Relaxed structures from a DFT study of the reaction Ge2H6(g) → Ge2H5* + H* (dissociative adsorption; Ge2H5 goes to the Ge atom and H to the Si atom) at the two atoms of one dimer (bare Si and bare Ge) on clean Si(001)-2×1

They can include metastable forms and reference structures, such as a clean host or a free molecule. Learned potentials proposed many of the starting structures, and made any amorphous part.

A slab (Ge3H38Si111), relaxed in r2SCAN+rVV10 with the first 64 atoms held:
152
Lattice="15.3748 0 0 0 15.3748 0 0 0 27.5" pbc="T T F"
H 1.922 0.789 6
H 5.766 0.789 6
H 9.609 0.789 6
H 13.453 0.789 6
H 1.922 3.055 6
H 5.766 3.055 6
H 9.609 3.055 6
H 13.453 3.055 6
H 1.922 4.633 6
H 5.766 4.633 6
H 9.609 4.633 6
H 13.453 4.633 6
H 1.922 6.899 6
H 5.766 6.899 6
H 9.609 6.899 6
H 13.453 6.899 6
H 1.922 8.476 6
H 5.766 8.476 6
H 9.609 8.476 6
H 13.453 8.476 6
H 1.922 10.742 6
H 5.766 10.742 6
H 9.609 10.742 6
H 13.453 10.742 6
H 1.922 12.32 6
H 5.766 12.32 6
H 9.609 12.32 6
H 13.453 12.32 6
H 1.922 14.586 6
H 5.766 14.586 6
H 9.609 14.586 6
H 13.453 14.586 6
Si 1.922 1.922 6.968
Si 5.766 1.922 6.968
Si 9.609 1.922 6.968
Si 13.453 1.922 6.968
Si 1.922 5.766 6.968
Si 5.766 5.766 6.968
Si 9.609 5.766 6.968
Si 13.453 5.766 6.968
Si 1.922 9.609 6.968
Si 5.766 9.609 6.968
Si 9.609 9.609 6.968
Si 13.453 9.609 6.968
Si 1.922 13.453 6.968
Si 5.766 13.453 6.968
Si 9.609 13.453 6.968
Si 13.453 13.453 6.968
Si 0 1.922 8.327
Si 3.844 1.922 8.327
Si 7.687 1.922 8.327
Si 11.531 1.922 8.327
Si 0 5.766 8.327
Si 3.844 5.766 8.327
Si 7.687 5.766 8.327
Si 11.531 5.766 8.327
Si 0 9.609 8.327
Si 3.844 9.609 8.327
Si 7.687 9.609 8.327
Si 11.531 9.609 8.327
Si 0 13.453 8.327
Si 3.844 13.453 8.327
Si 7.687 13.453 8.327
Si 11.531 13.453 8.327
Si 3.91 -0.001 9.685
Si 7.673 -0.001 9.683
Si 11.593 -0.001 9.68
Si 15.361 0 9.692
Si 3.87 3.848 9.692
Si 7.642 3.843 9.683
Si 11.539 3.841 9.685
Si 15.314 3.846 9.689
Si 3.912 7.687 9.679
Si 7.681 7.686 9.682
Si 11.581 7.686 9.679
Si 15.335 7.684 9.678
Si 3.865 11.529 9.689
Si 7.643 11.534 9.678
Si 11.536 11.534 9.683
Si 15.301 11.533 9.679
Si 9.64 0 10.939
Si 1.937 7.689 10.911
Si 1.881 11.547 10.937
Si 1.897 3.851 10.958
Si 9.586 3.859 10.966
Si 9.638 7.687 10.954
Si 9.584 11.516 10.964
Si 1.959 15.372 10.952
Si 5.755 3.838 11.136
Si 13.418 3.835 11.134
Si 5.8 7.685 11.132
Si 13.463 7.684 11.137
Si 5.758 11.541 11.125
Si 13.412 11.538 11.129
Si 5.796 15.372 11.142
Si 13.48 15.371 11.142
Si 1.892 9.597 12.23
Si 1.929 1.926 12.281
Si 9.615 1.917 12.267
Si 1.925 5.801 12.278
Si 9.599 5.777 12.291
Si 9.595 9.599 12.29
Si 1.931 13.451 12.291
Si 9.617 13.455 12.266
Si 5.787 1.917 12.549
Si 5.842 5.758 12.537
Si 13.396 5.753 12.536
Si 5.84 9.621 12.516
Si 13.396 9.617 12.525
Si 13.436 1.917 12.551
Si 5.783 13.45 12.551
Si 13.444 13.451 12.551
Si 3.762 9.607 13.648
Si 3.762 1.791 13.81
Si 11.415 1.813 13.815
Si 0.098 1.997 13.795
Si 7.806 2.03 13.811
Si 0.053 5.632 13.775
Si 7.838 5.736 13.827
Si 3.804 5.783 13.756
Si 11.402 5.886 13.832
Si 11.405 9.486 13.825
Si 7.83 9.639 13.821
Si 0.05 9.747 13.757
Si 0.098 13.325 13.808
Si 7.805 13.349 13.805
Si 3.748 13.535 13.801
Si 11.42 13.564 13.81
Si 8.686 0.001 14.543
Si 2.849 3.8 14.539
Si 10.528 3.851 14.517
Si 0.774 7.696 14.518
Si 10.543 11.524 14.509
Si 0.994 15.345 14.535
Si 2.932 11.523 14.722
Si 3.124 7.723 14.907
Si 8.402 7.691 15.021
Si 0.624 3.83 15.228
Si 8.313 3.863 15.231
Si 8.327 11.514 15.215
Si 3.218 15.35 15.25
Si 10.91 -0.001 15.274
Si 0.591 11.508 15.287
Ge 10.895 7.691 15.433
H 3.58 11.419 16.324
H 7.713 7.696 16.353
H 5.925 10.705 16.513
Ge 3.744 8.186 17.162
Ge 4.581 10.462 17.203
H 4.911 7.337 17.663
H 2.589 8.094 18.155
H 4.483 11.216 18.528

A slab (Ge3H38Si111), relaxed in r2SCAN+rVV10 with the first 64 atoms held:
152
Lattice="15.3748 0 0 0 15.3748 0 0 0 27.5" pbc="T T F"
H 1.922 0.789 6
H 5.766 0.789 6
H 9.609 0.789 6
H 13.453 0.789 6
H 1.922 3.055 6
H 5.766 3.055 6
H 9.609 3.055 6
H 13.453 3.055 6
H 1.922 4.633 6
H 5.766 4.633 6
H 9.609 4.633 6
H 13.453 4.633 6
H 1.922 6.899 6
H 5.766 6.899 6
H 9.609 6.899 6
H 13.453 6.899 6
H 1.922 8.476 6
H 5.766 8.476 6
H 9.609 8.476 6
H 13.453 8.476 6
H 1.922 10.742 6
H 5.766 10.742 6
H 9.609 10.742 6
H 13.453 10.742 6
H 1.922 12.32 6
H 5.766 12.32 6
H 9.609 12.32 6
H 13.453 12.32 6
H 1.922 14.586 6
H 5.766 14.586 6
H 9.609 14.586 6
H 13.453 14.586 6
Si 1.922 1.922 6.968
Si 5.766 1.922 6.968
Si 9.609 1.922 6.968
Si 13.453 1.922 6.968
Si 1.922 5.766 6.968
Si 5.766 5.766 6.968
Si 9.609 5.766 6.968
Si 13.453 5.766 6.968
Si 1.922 9.609 6.968
Si 5.766 9.609 6.968
Si 9.609 9.609 6.968
Si 13.453 9.609 6.968
Si 1.922 13.453 6.968
Si 5.766 13.453 6.968
Si 9.609 13.453 6.968
Si 13.453 13.453 6.968
Si 0 1.922 8.327
Si 3.844 1.922 8.327
Si 7.687 1.922 8.327
Si 11.531 1.922 8.327
Si 0 5.766 8.327
Si 3.844 5.766 8.327
Si 7.687 5.766 8.327
Si 11.531 5.766 8.327
Si 0 9.609 8.327
Si 3.844 9.609 8.327
Si 7.687 9.609 8.327
Si 11.531 9.609 8.327
Si 0 13.453 8.327
Si 3.844 13.453 8.327
Si 7.687 13.453 8.327
Si 11.531 13.453 8.327
Si 3.91 0 9.681
Si 7.674 0 9.684
Si 11.595 0 9.684
Si 15.358 0 9.686
Si 3.862 3.844 9.686
Si 7.63 3.845 9.686
Si 11.547 3.842 9.685
Si 15.311 3.842 9.681
Si 3.907 7.687 9.68
Si 7.671 7.687 9.682
Si 11.594 7.688 9.68
Si 15.353 7.687 9.683
Si 3.86 11.531 9.685
Si 7.629 11.53 9.685
Si 11.544 11.532 9.687
Si 15.309 11.533 9.68
Si 1.956 -0.001 10.939
Si 9.64 0 10.944
Si 1.891 3.843 10.941
Si 1.949 7.685 10.933
Si 9.639 7.688 10.936
Si 1.888 11.532 10.938
Si 9.584 3.849 10.952
Si 9.581 11.523 10.955
Si 5.797 0.001 11.14
Si 13.482 0 11.144
Si 5.74 3.845 11.14
Si 13.425 3.839 11.138
Si 5.792 7.687 11.137
Si 13.479 7.688 11.141
Si 5.738 11.531 11.139
Si 13.424 11.536 11.139
Si 1.924 1.92 12.267
Si 9.609 1.921 12.274
Si 1.919 5.768 12.265
Si 9.612 5.775 12.268
Si 1.911 9.605 12.258
Si 9.604 9.597 12.275
Si 1.922 13.452 12.268
Si 9.607 13.453 12.273
Si 5.769 1.924 12.548
Si 5.77 5.768 12.547
Si 13.441 5.76 12.542
Si 5.765 9.608 12.544
Si 13.439 9.616 12.542
Si 5.768 13.453 12.546
Si 13.449 1.92 12.554
Si 13.451 13.455 12.555
Si 3.743 1.814 13.801
Si 11.422 1.813 13.814
Si 0.107 2.023 13.804
Si 7.79 2.034 13.809
Si 0.094 5.653 13.793
Si 7.81 5.682 13.776
Si 3.738 5.873 13.796
Si 11.424 5.876 13.805
Si 3.73 9.501 13.781
Si 11.422 9.499 13.804
Si 0.093 9.724 13.793
Si 7.797 9.693 13.787
Si 0.108 13.348 13.807
Si 7.789 13.345 13.808
Si 3.743 13.563 13.8
Si 11.421 13.567 13.81
Si 1.004 -0.001 14.539
Si 8.666 0.002 14.545
Si 2.856 3.843 14.532
Si 10.538 3.85 14.516
Si 0.959 7.689 14.521
Si 2.86 11.532 14.526
Si 10.543 11.528 14.51
Si 8.567 7.687 14.734
Si 8.316 3.867 15.24
Si 3.184 7.693 15.237
Si 8.324 11.514 15.236
Si 3.231 0 15.265
Si 10.889 0.001 15.267
Si 0.632 3.844 15.254
Si 0.641 11.528 15.258
Ge 10.966 7.689 15.424
H 5.886 6.428 16.332
H 7.981 7.769 16.363
H 5.264 10.244 16.359
Ge 6.635 7.418 17.209
Ge 5.599 9.542 17.666
H 7.258 6.715 18.411
H 4.337 9.266 18.472
H 6.588 10.362 18.48

A slab (Ge3H38Si111), relaxed in r2SCAN+rVV10 with the first 64 atoms held:
152
Lattice="15.3748 0 0 0 15.3748 0 0 0 27.5" pbc="T T F"
H 1.922 0.789 6
H 5.766 0.789 6
H 9.609 0.789 6
H 13.453 0.789 6
H 1.922 3.055 6
H 5.766 3.055 6
H 9.609 3.055 6
H 13.453 3.055 6
H 1.922 4.633 6
H 5.766 4.633 6
H 9.609 4.633 6
H 13.453 4.633 6
H 1.922 6.899 6
H 5.766 6.899 6
H 9.609 6.899 6
H 13.453 6.899 6
H 1.922 8.476 6
H 5.766 8.476 6
H 9.609 8.476 6
H 13.453 8.476 6
H 1.922 10.742 6
H 5.766 10.742 6
H 9.609 10.742 6
H 13.453 10.742 6
H 1.922 12.32 6
H 5.766 12.32 6
H 9.609 12.32 6
H 13.453 12.32 6
H 1.922 14.586 6
H 5.766 14.586 6
H 9.609 14.586 6
H 13.453 14.586 6
Si 1.922 1.922 6.968
Si 5.766 1.922 6.968
Si 9.609 1.922 6.968
Si 13.453 1.922 6.968
Si 1.922 5.766 6.968
Si 5.766 5.766 6.968
Si 9.609 5.766 6.968
Si 13.453 5.766 6.968
Si 1.922 9.609 6.968
Si 5.766 9.609 6.968
Si 9.609 9.609 6.968
Si 13.453 9.609 6.968
Si 1.922 13.453 6.968
Si 5.766 13.453 6.968
Si 9.609 13.453 6.968
Si 13.453 13.453 6.968
Si 0 1.922 8.327
Si 3.844 1.922 8.327
Si 7.687 1.922 8.327
Si 11.531 1.922 8.327
Si 0 5.766 8.327
Si 3.844 5.766 8.327
Si 7.687 5.766 8.327
Si 11.531 5.766 8.327
Si 0 9.609 8.327
Si 3.844 9.609 8.327
Si 7.687 9.609 8.327
Si 11.531 9.609 8.327
Si 0 13.453 8.327
Si 3.844 13.453 8.327
Si 7.687 13.453 8.327
Si 11.531 13.453 8.327
Si 3.91 0 9.682
Si 7.674 0 9.684
Si 11.594 0 9.684
Si 15.358 0 9.687
Si 3.86 3.843 9.685
Si 7.629 3.845 9.685
Si 11.544 3.843 9.687
Si 15.308 3.842 9.68
Si 3.907 7.687 9.68
Si 7.671 7.687 9.683
Si 11.594 7.687 9.68
Si 15.353 7.688 9.683
Si 3.862 11.531 9.686
Si 7.63 11.53 9.686
Si 11.547 11.533 9.685
Si 15.311 11.532 9.681
Si 1.955 0.002 10.94
Si 9.64 0 10.944
Si 1.888 3.843 10.937
Si 1.949 7.69 10.933
Si 9.639 7.687 10.936
Si 1.89 11.532 10.94
Si 9.581 3.852 10.955
Si 9.585 11.525 10.952
Si 5.797 -0.001 11.14
Si 13.481 0 11.144
Si 5.738 3.844 11.139
Si 13.424 3.839 11.138
Si 5.792 7.688 11.137
Si 13.478 7.687 11.141
Si 5.74 11.529 11.141
Si 13.425 11.535 11.138
Si 1.922 1.924 12.269
Si 9.606 1.921 12.274
Si 1.91 5.77 12.256
Si 9.605 5.777 12.276
Si 1.918 9.607 12.266
Si 9.613 9.6 12.268
Si 1.923 13.454 12.267
Si 9.609 13.453 12.273
Si 5.769 1.922 12.546
Si 5.766 5.767 12.544
Si 13.439 5.759 12.541
Si 5.77 9.606 12.547
Si 13.44 9.615 12.541
Si 5.77 13.452 12.548
Si 13.45 1.92 12.554
Si 13.448 13.454 12.555
Si 3.744 1.816 13.8
Si 11.422 1.808 13.809
Si 0.107 2.026 13.807
Si 7.789 2.028 13.81
Si 0.093 5.649 13.792
Si 7.798 5.681 13.787
Si 3.728 5.875 13.78
Si 11.423 5.877 13.804
Si 3.738 9.503 13.796
Si 11.424 9.5 13.805
Si 0.093 9.72 13.792
Si 7.81 9.692 13.776
Si 7.791 13.34 13.809
Si 0.106 13.35 13.803
Si 3.743 13.561 13.8
Si 11.421 13.562 13.813
Si 1.003 0 14.537
Si 2.858 3.845 14.527
Si 10.545 3.847 14.51
Si 0.957 7.684 14.521
Si 2.855 11.533 14.532
Si 10.537 11.525 14.516
Si 8.667 15.372 14.547
Si 8.568 7.687 14.735
Si 8.326 3.86 15.237
Si 3.182 7.683 15.237
Si 8.316 11.507 15.24
Si 3.229 0.001 15.261
Si 10.892 0 15.268
Si 0.637 3.846 15.259
Si 0.631 11.53 15.253
Ge 10.967 7.687 15.425
H 5.288 5.116 16.344
H 5.879 8.937 16.315
H 7.985 7.61 16.366
Ge 6.629 7.954 17.199
Ge 5.603 5.823 17.653
H 4.331 6.088 18.445
H 7.238 8.663 18.405
H 6.593 5.012 18.477
